Relaxed structures from a DFT study of these cases:
- Cu on Ga's site with added H near the interface of amorphous Al2O3 on amorphous InGaZnO4
- Cu on Ga's site near the interface of amorphous Al2O3 on amorphous InGaZnO4

They can include metastable forms and reference structures, such as a clean host or a free molecule. Learned potentials proposed many of the starting structures, and made any amorphous part.

A periodic cell (Al52CuGa19HIn20O158Zn20, charge +2, net moment 1 μB), relaxed in r2SCAN:
271
Lattice="11 0 0 0 11 0 0 0 25.6374" pbc="T T T"
O 7.559 9.413 0.246
O 0.254 9.872 0.244
Ga 8.29 3.659 0.312
In 2.545 3.858 0.484
Zn 6.907 0.182 0.646
Zn 3.522 0.484 0.625
O 5.71 7.144 0.73
Ga 5.667 5.212 1.002
In 9.404 9.012 1.045
O 8.966 5.22 1.123
In 10.926 6.073 1.062
In 3.516 7.407 1.083
O 1.359 7.659 1.118
O 5.824 3.092 1.181
O 3.826 5.29 1.315
O 9.081 2.544 1.589
O 3.306 9.787 1.563
O 3.102 2.115 1.662
Zn 10.977 2.847 1.679
O 0.405 0.913 1.763
Zn 1.447 9.572 1.822
O 0.922 4.459 2.15
O 5.806 0.138 2.377
O 9.74 7.436 2.479
O 8.8 10.447 2.542
Ga 5.711 1.979 2.575
O 6.384 5.354 2.762
Zn 8.555 5.679 2.99
Ga 10.38 0.19 3.09
O 4.231 7.664 3.053
Ga 2.772 1.905 3.439
Zn 8.752 2.729 3.447
In 4.223 9.825 3.427
O 0.457 9.652 3.521
O 7.087 1.943 3.845
Zn 4.949 4.537 3.842
O 1.251 6.711 3.805
In 6.127 7.201 3.839
O 4.539 2.524 3.949
Ga 1.425 4.852 3.915
Ga 10.841 7.871 3.898
In 7.343 10.833 4.169
O 2.9 0.291 4.279
O 1.571 2.951 4.285
O 9.4 4.319 4.279
O 10.057 1.349 4.479
O 5.974 9.254 4.519
O 3.241 5.032 4.592
Zn 3.081 7.007 4.57
O 7.947 6.7 4.737
Zn 1.635 9.994 5.099
O 3.115 8.798 5.25
Zn 10.949 3.007 5.42
O 6.217 4.08 5.366
Ga 5.683 2.3 5.522
O 8.646 10.042 5.603
O 5.175 6.79 5.708
O 10.506 8.009 5.671
O 0.795 4.823 5.852
O 6.448 0.746 6.022
In 8.285 4.711 5.978
In 8.49 8.082 6.343
In 2.684 3.965 6.426
In 4.883 8.685 6.418
In 9.835 0.517 6.455
Zn 0.032 6.391 6.605
O 0.772 10.555 6.747
O 4.195 2.412 6.816
Zn 5.609 5.285 6.832
O 9.624 2.771 6.907
Zn 2.644 0.826 7.001
O 1.426 2.36 7.075
O 9.103 6.221 7.295
O 4.218 10.417 7.364
O 6.762 8.69 7.558
O 3.856 5.158 7.665
O 1.293 7.351 7.727
O 7.158 4.251 7.753
In 6.642 10.782 7.864
Ga 0.669 9.066 7.952
O 8.594 0.589 8.121
In 0.055 3.047 8.565
Ga 4.443 2.24 8.68
In 7.973 2.573 8.675
O 9.969 9.083 8.728
O 6.073 1.526 8.981
Zn 8.19 5.577 9.007
Ga 3.521 10.082 9.069
O 3.186 0.964 9.16
Zn 1.613 6.157 9.156
O 6.16 6.167 9.249
Ga 4.602 5.274 9.343
O 1.729 9.761 9.296
O 9.358 3.952 9.56
O 1.506 4.184 9.552
O 4.517 8.698 9.591
O 10.808 1.356 9.818
In 6.525 8.155 9.864
O 4.224 3.539 9.967
Zn 1.456 0.494 10.147
O 7.101 10.182 10.058
In 9.221 10.923 10.077
O 3.342 6.299 10.257
O 8.389 7.117 10.339
Ga 10.007 8.026 10.268
O 0.36 6.858 10.528
O 8.14 1.69 10.705
Ga 2.523 3.374 10.912
Zn 6.411 0.841 10.978
H 3.191 5.679 11.061
Cu 3.603 8.042 11.134
O 9.956 9.494 11.451
O 2.13 1.695 11.637
In 9.492 3.029 11.582
O 3.065 9.8 11.74
O 2.887 4.694 12.126
O 5.745 7.94 12.129
O 5.142 1.498 12.249
In 1.095 5.93 12.188
Zn 7.976 6.394 12.18
O 0.201 3.932 12.333
O 8.356 4.587 12.426
O 5.915 6.473 12.386
Zn 3.611 0.442 12.486
O 2.762 7.29 12.704
O 10.13 1.282 12.853
Ga 0.931 1.409 13.088
Zn 4.313 5.503 13.123
Ga 2.197 9.047 13.227
O 8.293 7.979 13.289
Ga 9.753 9.149 13.265
O 0.456 8.384 13.635
Ga 5.832 2.32 13.726
O 7.648 2.323 13.844
Ga 6.584 8.546 13.795
O 1.869 10.951 13.809
O 5.841 4.211 13.92
Al 7.898 4.12 14.046
O 0.276 5.797 14.041
O 6.309 10.292 14.035
Al 0.091 4.064 14.213
O 1.126 2.639 14.369
In 9.219 1.232 14.842
O 9.569 10.137 14.775
O 9.482 3.673 14.896
O 3.145 9.123 14.913
O 7.617 5.63 15.03
Al 0.543 7.21 15.007
O 4.044 5.804 15.122
O 5.697 7.585 15.231
O 5.263 1.565 15.343
Al 5.827 5.498 15.357
Al 3.744 7.564 15.548
Al 6.18 0.011 15.611
Al 2.116 10.463 15.608
O 2.034 6.874 15.816
O 3.103 3.486 15.868
O 10.176 7.387 16.025
Al 1.458 2.561 16.137
O 0.702 4.306 16.141
Al 2.448 5.108 16.099
O 7.769 0.455 16.248
O 2.332 1.041 16.294
Al 8.548 6.627 16.262
O 8.097 8.435 16.312
Al 9.796 9.153 16.315
O 0.627 9.675 16.278
O 10.593 1.909 16.538
Al 4.596 2.827 16.457
Al 9.818 3.587 16.746
O 5.747 4.204 16.655
O 5.502 9.802 16.732
Al 6.472 8.24 16.907
O 8.991 5.162 17.225
O 8.046 2.896 17.297
O 6.865 6.444 17.354
O 4.019 7.705 17.374
Al 7.261 4.472 17.578
O 2.823 10.183 17.621
Al 7.859 1.234 17.819
O 2.556 5.26 17.871
Al 4.286 9.37 17.923
O 4.339 2.009 17.964
Al 1.075 9.635 17.992
Al 2.683 1.096 18.146
O 1.594 2.609 18.07
O 10.152 9.188 18.345
Al 2.737 6.914 18.387
O 10.363 3.538 18.533
Al 10.91 1.802 18.606
Al 1.173 4.333 18.646
O 1.385 8.019 18.557
O 6.47 0.545 18.681
O 9.321 0.852 18.743
O 6.657 8.537 18.706
O 0.924 0.214 18.785
O 0.149 5.791 18.874
Al 9.467 5.093 19.174
Al 7.216 6.84 19.159
Al 10.716 7.48 19.215
O 7.457 4.809 19.322
O 8.966 6.92 19.286
Al 5.138 1.553 19.505
Al 9.476 10.324 19.599
O 4.544 9.382 19.695
Al 6.382 9.998 19.826
O 3.365 0.91 19.88
O 3.449 6.761 19.986
O 0.459 1.895 20.411
O 1.869 4.248 20.358
O 5.96 6.427 20.372
O 6.014 2.833 20.47
O 8.013 10.157 20.495
Al 0.985 0.187 20.686
Al 6.189 4.653 20.787
Al 4.846 7.782 20.778
O 5.582 0.386 20.918
O 9.758 4.768 20.9
O 2.102 9.769 20.857
O 0.124 7.521 20.953
O 10.47 10.318 21.015
Al 3.767 10.519 20.965
Al 2.944 5.472 21.084
Al 1.27 2.985 21.464
O 6.2 8.809 21.485
O 4.383 4.587 21.661
Al 6.615 1.685 21.83
Al 0.029 5.828 21.758
Al 1.68 8.175 21.767
O 3.611 8.197 22.05
Al 7.614 9.62 22.136
O 8.291 2.328 22.243
O 1.784 6.263 22.159
O 7.222 4.838 22.304
Al 8.934 4.182 22.377
O 0.983 0.467 22.5
O 2.67 2.463 22.504
O 0.309 3.884 22.61
Al 10.618 10.221 22.833
O 3.862 10.932 22.769
Al 4.139 3.359 22.921
O 7.015 0.094 23.028
O 9.073 9.057 22.974
O 5.611 2.389 23.135
O 9.788 5.933 23.066
Al 2.446 0.848 23.295
O 0.779 8.854 23.265
Al 6.598 5.705 23.718
O 5.043 6.402 23.7
Al 9.264 7.441 23.744
Al 4.143 7.864 23.669
Al 5.359 10.783 23.724
Al 8.694 1.675 23.86
O 10.003 0.499 24.175
O 9.298 3.506 24.239
O 7.585 7.116 24.22
Al 0.088 3.863 24.323
O 5.358 9.085 24.265
O 4.045 3.415 24.696
O 2.817 8.002 24.783
O 2.111 0.496 24.947
Al 5.701 2.578 25.021
Al 1.035 8.367 24.995
O 6.675 4.532 25.104
O 5.192 0.748 25.225
O 7.494 1.891 25.177
O 1.01 5.09 25.159
O 10.263 7.624 25.2
Al 6.536 8.157 25.218
O 0.584 2.537 25.38
Al 0.416 0.701 25.508

A periodic cell (Al52CuGa19HIn20O158Zn20, charge +3), relaxed in r2SCAN:
271
Lattice="11 0 0 0 11 0 0 0 25.6374" pbc="T T T"
O 7.597 9.492 0.235
Ga 8.313 3.739 0.316
O 0.285 9.923 0.262
In 2.594 3.943 0.507
Zn 6.966 0.26 0.683
Zn 3.563 0.518 0.653
O 5.714 7.192 0.673
Ga 5.713 5.305 1.09
O 8.999 5.309 1.093
In 10.966 6.139 1.145
In 3.584 7.499 1.097
In 9.425 9.088 1.067
O 5.884 3.221 1.201
O 1.399 7.719 1.157
O 3.861 5.371 1.359
O 3.117 2.18 1.629
O 9.083 2.639 1.622
Zn 10.981 2.893 1.634
O 3.366 9.804 1.599
O 0.435 0.977 1.763
Zn 1.488 9.65 1.842
O 0.946 4.459 2.174
O 5.856 0.262 2.373
O 9.641 7.531 2.545
O 8.807 10.59 2.499
Ga 5.802 2.092 2.581
O 6.413 5.552 2.89
Zn 8.463 5.801 2.931
Ga 10.379 0.311 3.092
O 4.308 7.688 3.115
Ga 2.847 1.977 3.407
Zn 8.824 2.854 3.503
O 0.406 9.726 3.491
In 4.311 9.868 3.478
O 1.053 6.703 3.739
O 7.139 2.071 3.88
O 4.589 2.659 3.899
Zn 4.984 4.663 3.931
Ga 1.355 4.858 3.942
Ga 10.746 7.985 3.956
In 7.388 10.886 4.149
O 2.942 0.336 4.176
O 9.358 4.524 4.246
Zn 2.869 7.119 4.268
In 6.032 7.302 4.319
O 1.676 2.981 4.37
O 10.105 1.454 4.515
O 6.033 9.361 4.5
O 3.219 5.181 4.569
O 7.924 6.883 5.039
Zn 1.615 10.165 4.993
O 2.959 8.812 5.168
Ga 5.722 2.365 5.482
O 8.768 10.052 5.533
Zn 0.079 2.938 5.6
O 6.132 4.192 5.556
O 10.697 8.143 5.771
O 0.839 4.846 5.861
In 8.29 4.973 5.935
O 6.559 0.833 5.978
O 5.062 6.811 6.202
In 2.774 3.921 6.264
In 9.769 0.533 6.52
O 4.11 2.231 6.59
Zn 0.277 6.485 6.606
In 8.694 8.218 6.601
O 0.865 10.74 6.715
O 9.705 2.623 7.035
In 3.842 8.24 6.966
Zn 2.667 0.829 7.096
O 1.478 2.488 7.167
Zn 5.685 5.302 7.283
O 9.445 6.264 7.354
O 4.139 10.236 7.463
O 1.757 7.604 7.576
In 6.345 10.758 7.703
O 7.446 4.455 7.782
O 7.015 8.737 7.79
Ga 0.797 9.245 7.805
O 3.95 4.436 7.997
O 8.403 0.411 8.184
Ga 4.338 2.557 8.506
In 8.05 2.566 8.468
O 10.108 8.952 8.502
O 6.05 1.891 8.626
In 0.219 3.029 8.738
Zn 8.603 5.512 8.981
O 3.247 1.076 9.112
O 5.823 5.968 9.312
O 1.881 9.652 9.343
O 4.15 8.253 9.409
Ga 3.869 10.189 9.381
O 10.896 1.114 9.487
Zn 1.905 7.426 9.484
O 9.453 3.843 9.625
In 6.356 7.959 9.581
Ga 4.29 5.124 9.755
O 5.72 10.432 9.822
O 1.607 3.899 10.037
In 9.27 0.035 10.059
Zn 1.546 0.422 10.059
Ga 9.93 7.989 10.087
O 8.356 7.025 10.191
O 4.394 3.337 10.333
Zn 6.06 1.324 10.517
O 8.022 1.649 10.6
O 3.039 6.197 10.578
O 0.385 7.015 10.644
Ga 2.785 2.933 11.188
Cu 3.627 7.843 11.198
O 9.679 9.427 11.232
In 9.074 3.078 11.639
In 1.125 5.245 11.646
O 6.242 8.558 11.614
O 2.064 1.33 11.658
O 3.623 9.638 11.675
Zn 8.066 6.609 12.135
O 5.328 1.175 12.258
Zn 5.413 10.25 12.327
O 10.898 3.525 12.353
H 0.506 7.916 12.446
O 8.178 4.765 12.454
O 2.727 4.132 12.582
O 6.155 7.4 12.557
O 10.142 0.521 12.828
O 2.936 7.493 12.808
Ga 0.897 1.146 13.044
Ga 9.806 9.557 13.148
Ga 2.592 9.27 13.249
O 0.461 8.399 13.301
O 8.598 8.061 13.364
Ga 6.064 2.045 13.647
O 0.355 5.683 13.572
O 7.922 2.279 13.672
Zn 4.077 4.429 13.8
O 5.909 3.873 13.898
O 1.73 10.733 13.919
Al 0.029 4 14.136
Al 7.777 4.172 14.066
Ga 6.923 8.326 14.086
O 6.37 10.089 14.101
O 0.771 2.354 14.377
Al 0.596 7.047 14.601
In 9.366 1.14 14.888
O 9.626 10.051 14.92
O 9.405 3.854 14.953
O 7.504 5.711 15.027
O 3.349 9.207 14.999
O 5.373 1.464 15.31
O 4.187 5.78 15.297
O 5.761 7.628 15.428
O 2.073 6.833 15.484
Al 3.773 7.561 15.516
O 3.188 3.468 15.657
Al 2.158 10.425 15.679
Al 6.215 10.929 15.669
O 10.319 7.266 15.759
O 0.801 4.313 15.887
Al 5.882 5.768 15.873
Al 2.468 5.112 16.032
Al 1.411 2.536 16.064
Al 8.742 6.516 16.081
O 7.797 0.448 16.233
O 2.328 1.054 16.271
Al 9.96 8.998 16.319
O 0.717 9.576 16.337
Al 4.667 2.767 16.377
O 8.214 8.241 16.358
O 10.547 1.946 16.575
O 5.799 4.134 16.703
Al 9.701 3.567 16.772
O 5.6 9.768 16.843
Al 6.593 8.234 17.045
O 8.925 5.181 17.241
O 8.049 2.867 17.362
O 3.934 7.707 17.36
O 6.65 6.375 17.474
O 2.855 10.217 17.626
Al 7.251 4.409 17.706
Al 7.884 1.187 17.832
O 2.512 5.286 17.792
O 4.356 2.004 17.91
Al 4.284 9.347 17.931
O 1.601 2.658 18
Al 2.699 1.124 18.128
Al 1.123 9.627 18.057
Al 2.752 6.896 18.436
O 10.188 9.14 18.362
O 10.368 3.566 18.516
Al 10.918 1.817 18.611
O 1.419 8.009 18.619
O 6.49 0.539 18.686
O 9.353 0.827 18.743
Al 1.194 4.344 18.672
O 0.948 0.245 18.77
O 6.788 8.521 18.789
O 0.16 5.795 18.87
Al 9.497 5.097 19.252
Al 7.245 6.803 19.251
Al 10.742 7.472 19.281
O 7.508 4.802 19.408
O 8.992 6.897 19.352
Al 5.152 1.556 19.491
Al 9.495 10.303 19.615
O 4.586 9.364 19.689
O 3.393 0.923 19.854
Al 6.409 9.999 19.87
O 3.5 6.737 20.002
O 0.501 1.94 20.397
O 1.918 4.27 20.351
O 5.98 6.421 20.434
O 6.024 2.837 20.463
O 8.041 10.202 20.533
Al 1.011 0.221 20.69
Al 4.878 7.786 20.827
O 2.12 9.799 20.837
O 5.591 0.392 20.914
Al 6.174 4.647 20.859
O 9.816 4.748 20.961
O 0.154 7.51 21.003
O 10.51 10.328 21.011
Al 3.795 10.529 20.972
Al 2.98 5.484 21.128
Al 1.316 3.011 21.481
O 6.236 8.828 21.496
O 4.406 4.579 21.677
Al 6.633 1.691 21.842
Al 1.704 8.21 21.796
Al 0.086 5.818 21.851
O 3.628 8.269 22.048
O 1.845 6.304 22.194
Al 7.638 9.647 22.173
O 8.302 2.36 22.251
O 7.225 4.869 22.343
Al 8.913 4.216 22.415
O 1.004 0.508 22.495
O 2.711 2.467 22.5
O 0.456 3.984 22.644
Al 10.64 10.256 22.846
O 3.886 10.961 22.775
Al 4.162 3.368 22.947
O 7.027 0.129 23.034
O 9.11 9.092 22.989
O 5.637 2.411 23.146
O 9.809 5.961 23.109
Al 2.469 0.865 23.307
O 0.809 8.899 23.283
O 5.054 6.465 23.604
Al 6.604 5.777 23.743
Al 4.162 7.928 23.676
Al 9.296 7.48 23.783
Al 5.376 10.851 23.757
Al 8.727 1.725 23.873
O 10.028 0.537 24.175
O 9.34 3.55 24.217
O 7.601 7.189 24.218
Al 0.127 3.932 24.343
O 5.376 9.147 24.276
O 4.08 3.478 24.709
O 2.84 8.051 24.796
O 2.147 0.52 24.96
Al 5.737 2.655 25.043
Al 1.062 8.414 25.026
O 6.705 4.617 25.123
O 7.528 1.965 25.187
O 1.028 5.149 25.217
O 10.295 7.676 25.238
Al 6.571 8.238 25.227
O 5.224 0.822 25.25
O 0.604 2.575 25.359
Al 0.452 0.746 25.512

A periodic cell (Al52CuGa19HIn20O158Zn20, charge +1), relaxed in r2SCAN:
271
Lattice="11 0 0 0 11 0 0 0 25.6374" pbc="T T T"
O 7.597 9.49 0.224
Ga 8.305 3.747 0.318
O 0.289 9.923 0.26
In 2.582 3.94 0.505
Zn 6.955 0.256 0.667
Zn 3.564 0.512 0.654
O 5.713 7.196 0.674
Ga 5.705 5.305 1.089
O 8.986 5.318 1.095
In 3.576 7.497 1.095
O 1.393 7.717 1.139
In 9.425 9.083 1.07
O 5.872 3.215 1.191
In 10.96 6.139 1.157
O 3.852 5.373 1.332
O 3.104 2.178 1.615
O 9.08 2.642 1.608
Zn 10.979 2.887 1.643
O 3.371 9.786 1.575
O 0.426 0.972 1.759
Zn 1.494 9.637 1.851
O 0.939 4.457 2.172
O 5.847 0.258 2.339
O 9.663 7.521 2.54
O 8.822 10.58 2.491
Ga 5.815 2.082 2.575
O 6.403 5.536 2.879
Zn 8.457 5.803 2.949
Ga 10.398 0.281 3.105
O 4.292 7.669 3.111
Ga 2.848 1.967 3.399
Zn 8.841 2.831 3.504
O 0.425 9.704 3.502
In 4.309 9.844 3.469
O 1.091 6.698 3.72
O 7.157 2.046 3.857
O 4.593 2.632 3.886
Zn 4.99 4.643 3.947
Ga 1.35 4.852 3.953
Ga 10.764 7.956 3.97
O 2.913 0.299 4.104
O 9.373 4.509 4.225
In 7.407 10.875 4.154
O 1.662 2.966 4.342
Zn 2.901 7.093 4.338
In 6.028 7.285 4.323
O 6.057 9.343 4.438
O 10.107 1.428 4.514
O 3.217 5.145 4.568
O 7.934 6.854 5.011
Zn 1.636 10.148 5.033
O 2.995 8.807 5.189
Ga 5.707 2.342 5.493
O 6.148 4.164 5.53
O 8.794 10.019 5.506
Zn 0.1 2.891 5.602
O 10.689 8.08 5.771
O 0.837 4.831 5.867
In 8.331 4.956 5.934
O 6.536 0.796 5.951
O 5.033 6.799 6.155
In 2.764 3.897 6.282
In 9.793 0.476 6.541
O 4.107 2.224 6.577
In 8.701 8.195 6.615
Zn 0.326 6.474 6.707
O 0.853 10.676 6.736
O 9.709 2.58 7.02
In 3.859 8.269 7.023
O 1.477 2.423 7.136
Zn 2.687 0.773 7.188
Zn 5.691 5.299 7.241
O 9.447 6.233 7.356
O 4.104 10.326 7.493
O 7.454 4.414 7.748
O 1.739 7.578 7.658
In 6.283 10.738 7.701
O 6.999 8.715 7.762
Ga 0.807 9.197 7.872
O 3.976 4.41 7.976
O 8.369 0.381 8.145
Ga 4.331 2.532 8.505
In 8.049 2.53 8.453
O 10.084 8.947 8.514
O 6.049 1.869 8.595
In 0.197 2.93 8.721
Zn 8.57 5.484 8.985
O 4.16 8.222 9.14
O 3.242 1.105 9.186
O 5.886 5.921 9.275
O 10.888 0.993 9.408
O 1.87 9.641 9.39
O 9.438 3.799 9.618
In 6.268 7.943 9.558
Ga 3.867 10.109 9.555
Ga 4.345 5.099 9.731
Zn 2.222 7.6 9.676
O 5.759 10.41 9.834
O 1.568 3.755 10.009
In 9.24 10.954 10.006
Zn 1.543 0.396 10.118
Ga 9.983 7.949 10.099
O 8.394 7.004 10.175
O 4.441 3.315 10.324
Zn 6.053 1.342 10.497
O 2.979 5.998 10.494
O 8.031 1.6 10.578
O 0.468 7.042 10.658
Ga 2.82 2.89 11.155
O 9.691 9.402 11.236
In 1.064 5.159 11.539
In 9.031 3.042 11.647
O 6.304 8.543 11.575
O 3.601 9.914 11.568
O 2.005 1.355 11.677
Cu 3.495 6.811 12.022
Zn 8.096 6.614 12.104
O 5.363 1.208 12.243
Zn 5.436 10.249 12.193
O 10.844 3.532 12.354
O 8.164 4.763 12.44
H 0.532 7.915 12.38
O 6.199 7.362 12.482
O 2.715 4.075 12.565
O 10.127 0.522 12.857
Ga 0.88 1.146 13.069
Ga 9.84 9.518 13.149
Ga 2.936 9.507 13.235
O 0.474 8.365 13.255
O 8.588 8.049 13.384
O 0.463 5.667 13.548
O 3.543 7.786 13.49
Ga 6.052 2.073 13.643
O 7.918 2.305 13.684
Zn 4.069 4.505 13.751
O 5.894 3.897 13.89
O 1.712 10.714 13.911
Ga 6.874 8.327 14.015
O 6.347 10.099 14.049
Al 0.034 4.023 14.125
Al 7.764 4.198 14.062
O 0.77 2.382 14.383
Al 0.63 7.064 14.556
In 9.353 1.124 14.882
O 9.406 3.922 14.94
O 9.627 10.035 14.921
O 7.477 5.713 15.043
O 3.448 9.463 15.195
O 5.351 1.486 15.302
O 4.159 5.795 15.3
Al 3.735 7.656 15.312
O 5.793 7.656 15.417
O 2.038 6.885 15.551
Al 6.179 10.928 15.622
O 3.151 3.489 15.682
O 10.326 7.271 15.699
Al 2.097 10.477 15.676
O 0.776 4.339 15.918
Al 5.841 5.81 15.882
Al 2.467 5.165 16.035
Al 8.755 6.525 16.037
Al 1.41 2.58 16.069
O 7.765 0.469 16.201
O 2.285 1.081 16.302
Al 9.967 8.983 16.312
Al 4.643 2.792 16.369
O 8.251 8.225 16.425
O 0.696 9.613 16.378
O 10.523 1.969 16.569
Al 9.705 3.607 16.75
O 5.773 4.156 16.705
O 5.649 9.802 16.865
Al 6.599 8.248 17.038
O 8.921 5.219 17.24
O 8.038 2.901 17.332
O 3.937 7.737 17.305
O 6.617 6.386 17.491
Al 7.239 4.447 17.681
O 2.831 10.28 17.741
Al 7.865 1.218 17.795
O 2.508 5.303 17.803
O 4.337 2.027 17.91
Al 4.261 9.372 17.854
O 1.577 2.678 18.023
Al 2.681 1.15 18.143
Al 1.123 9.652 18.092
Al 2.768 6.937 18.379
O 10.186 9.145 18.4
O 10.345 3.589 18.512
Al 10.891 1.845 18.608
O 1.415 8.02 18.628
O 6.486 0.585 18.685
O 9.322 0.851 18.73
Al 1.182 4.374 18.66
O 0.892 0.269 18.802
O 6.793 8.534 18.794
O 0.142 5.814 18.88
Al 9.481 5.113 19.246
Al 7.236 6.822 19.242
Al 10.73 7.493 19.285
O 7.496 4.809 19.399
O 8.98 6.905 19.384
Al 5.139 1.586 19.482
Al 9.486 10.332 19.609
O 4.581 9.393 19.653
Al 6.396 10.025 19.836
O 3.37 0.982 19.882
O 3.502 6.761 19.967
O 1.908 4.292 20.346
O 0.466 1.97 20.416
O 5.978 6.441 20.438
O 6.012 2.859 20.466
O 8.024 10.226 20.521
Al 0.984 0.251 20.697
Al 6.171 4.668 20.844
Al 4.867 7.818 20.782
O 2.103 9.824 20.837
O 5.577 0.412 20.902
Al 3.783 10.555 20.941
O 9.809 4.753 20.958
O 0.139 7.531 21.01
O 10.482 10.36 21.026
Al 2.977 5.514 21.095
Al 1.311 3.038 21.474
O 6.214 8.85 21.491
O 4.394 4.601 21.665
Al 6.62 1.705 21.831
Al 0.078 5.832 21.839
Al 1.695 8.227 21.784
O 3.62 8.268 22.031
O 8.292 2.369 22.248
O 1.84 6.319 22.173
Al 7.623 9.661 22.152
O 7.218 4.878 22.339
Al 8.906 4.226 22.409
O 0.992 0.52 22.506
O 2.701 2.483 22.499
O 0.454 4.003 22.646
Al 10.626 10.266 22.848
O 3.876 10.967 22.759
Al 4.153 3.388 22.935
O 7.013 0.139 23.023
O 9.09 9.102 22.983
O 5.629 2.431 23.137
O 9.8 5.974 23.101
Al 2.465 0.877 23.301
O 0.798 8.909 23.279
O 5.042 6.461 23.621
Al 6.595 5.779 23.74
Al 4.154 7.926 23.659
Al 5.363 10.847 23.738
Al 9.285 7.491 23.775
Al 8.718 1.733 23.869
O 10.015 0.541 24.18
O 9.333 3.557 24.212
O 7.592 7.191 24.211
Al 0.119 3.936 24.342
O 5.367 9.146 24.266
O 4.069 3.485 24.7
O 2.833 8.05 24.781
O 2.147 0.529 24.956
Al 5.724 2.656 25.034
Al 1.057 8.416 25.02
O 6.7 4.62 25.119
O 5.212 0.823 25.227
O 7.517 1.968 25.178
O 1.016 5.153 25.217
O 10.284 7.682 25.23
Al 6.562 8.24 25.221
O 0.596 2.577 25.355
Al 0.451 0.745 25.515
